Relaxed surfaces of Ti5Si4 (P41212)

Miller indices refer to the conventional cell with roughly a = 6.7 Å, c = 12.2 Å. A slab's termination, or an adsorbate's site, needn't be the most stable one. Unless it was free, the lattice is the bulk crystal's, which may come from another functional.

A (110) slab (32 Si and 40 Ti atoms), relaxed in RPBE:
72
Lattice="9.5539 0 0 0 12.2808 0 0 0 22.8003" pbc="T T F"
Si 3.616 3.901 7.226
Si 9.04 4.112 7.228
Si 0.514 8.169 7.228
Si 5.938 8.38 7.226
Ti 4.777 6.14 7.461
Ti 6.379 3.54 7.683
Ti 1.604 5.729 7.687
Ti 7.95 6.552 7.687
Ti 3.175 8.74 7.683
Si 1.633 0.73 7.868
Si 7.921 11.551 7.868
Ti 8.855 1.653 8.165
Ti 0.699 10.628 8.165
Ti 4.025 1.611 8.319
Ti 5.529 10.67 8.319
Si 6.432 0.962 8.618
Si 3.122 11.319 8.618
Ti 1.641 3.077 8.909
Ti 7.913 9.204 8.909
Si 6.411 5.282 9.446
Si 3.143 6.998 9.446
Ti 4.047 4.592 9.738
Ti 8.865 4.612 9.742
Ti 0.689 7.669 9.742
Ti 5.507 7.689 9.738
Si 1.64 5.305 10.327
Si 7.914 6.976 10.327
Ti 4.777 0 10.58
Ti 1.638 0.347 10.619
Si 9.249 2.135 10.608
Ti 6.392 2.721 10.631
Ti 3.162 9.56 10.631
Si 0.304 10.146 10.608
Ti 7.916 11.934 10.619
Si 3.498 2.271 10.669
Si 6.056 10.01 10.669
Si 8.274 3.87 12.131
Si 1.279 8.411 12.131
Ti 1.615 3.419 12.169
Si 4.473 4.005 12.193
Ti 6.415 5.794 12.181
Ti 0 6.14 12.221
Ti 3.139 6.487 12.181
Si 5.081 8.275 12.193
Ti 7.939 8.861 12.169
Si 6.417 0.835 12.473
Si 3.137 11.445 12.473
Ti 4.088 1.529 13.058
Ti 8.824 1.548 13.062
Ti 0.73 10.733 13.062
Ti 5.466 10.752 13.058
Si 1.634 0.858 13.355
Si 7.92 11.423 13.355
Ti 6.417 3.064 13.891
Ti 3.136 9.217 13.891
Si 1.655 5.178 14.182
Si 7.899 7.102 14.182
Ti 8.802 4.529 14.481
Ti 0.752 7.752 14.481
Ti 4.078 4.487 14.635
Ti 5.476 7.793 14.635
Si 6.41 5.41 14.932
Si 3.144 6.871 14.932
Ti 6.381 0.411 15.113
Ti 1.602 2.6 15.117
Ti 7.952 9.681 15.117
Ti 3.173 11.869 15.113
Ti 0 0 15.339
Si 4.263 2.028 15.572
Si 8.393 2.239 15.574
Si 1.161 10.042 15.574
Si 5.291 10.253 15.572

A (110) slab with O added as an adsorbate (1 O, 32 Si and 40 Ti atoms), relaxed in RPBE with the first 36 atoms held:
73
Lattice="9.5539 0 0 0 12.2808 0 0 0 22.8003" pbc="T T F"
Si 3.616 3.901 5.976
Si 9.04 4.112 5.978
Si 0.514 8.169 5.978
Si 5.938 8.38 5.976
Ti 4.777 6.14 6.211
Ti 6.379 3.54 6.433
Ti 1.604 5.729 6.437
Ti 7.95 6.552 6.437
Ti 3.175 8.74 6.433
Si 1.633 0.73 6.618
Si 7.921 11.551 6.618
Ti 8.855 1.653 6.915
Ti 0.699 10.628 6.915
Ti 4.025 1.611 7.069
Ti 5.529 10.67 7.069
Si 6.432 0.962 7.368
Si 3.122 11.319 7.368
Ti 1.641 3.077 7.659
Ti 7.913 9.204 7.659
Si 6.411 5.282 8.196
Si 3.143 6.998 8.196
Ti 4.047 4.592 8.488
Ti 8.865 4.612 8.492
Ti 0.689 7.669 8.492
Ti 5.507 7.689 8.488
Si 1.64 5.305 9.077
Si 7.914 6.976 9.077
Ti 4.777 0 9.33
Ti 1.638 0.347 9.369
Si 9.249 2.135 9.358
Si 3.498 2.271 9.419
Ti 6.392 2.721 9.381
Ti 3.162 9.56 9.381
Si 6.056 10.01 9.419
Si 0.304 10.146 9.358
Ti 7.916 11.934 9.369
Ti 1.622 3.437 10.908
Si 8.29 3.869 10.875
Si 4.459 4.011 10.931
Ti 6.408 5.786 10.935
Ti 3.131 6.489 10.937
Si 5.07 8.278 10.944
Si 1.273 8.416 10.881
Ti 7.935 8.861 10.922
Ti -0.001 6.134 10.974
Si 6.415 0.822 11.225
Si 3.141 11.443 11.231
Ti 4.082 1.535 11.813
Ti 8.823 1.542 11.816
Ti 0.738 10.746 11.825
Ti 5.461 10.747 11.818
Si 1.633 0.906 11.953
Si 7.925 11.415 12.137
Ti 6.422 3.074 12.597
Ti 3.11 9.229 12.661
Si 7.875 7.09 12.934
Si 1.658 5.162 12.953
Ti 8.81 4.505 13.237
Ti 0.727 7.721 13.207
Ti 4.091 4.532 13.372
Ti 5.443 7.778 13.384
Si 6.424 5.391 13.701
Si 3.114 6.888 13.697
Ti 6.36 0.383 13.885
Ti 1.723 2.482 13.895
Ti 7.886 9.648 13.887
Ti 3.048 11.99 13.944
Ti 0.087 0.055 14.195
Si 4.501 2.146 14.262
Si 8.262 2.21 14.281
Si 1.014 9.97 14.295
Si 5.22 10.243 14.323
O 1.702 0.835 14.936
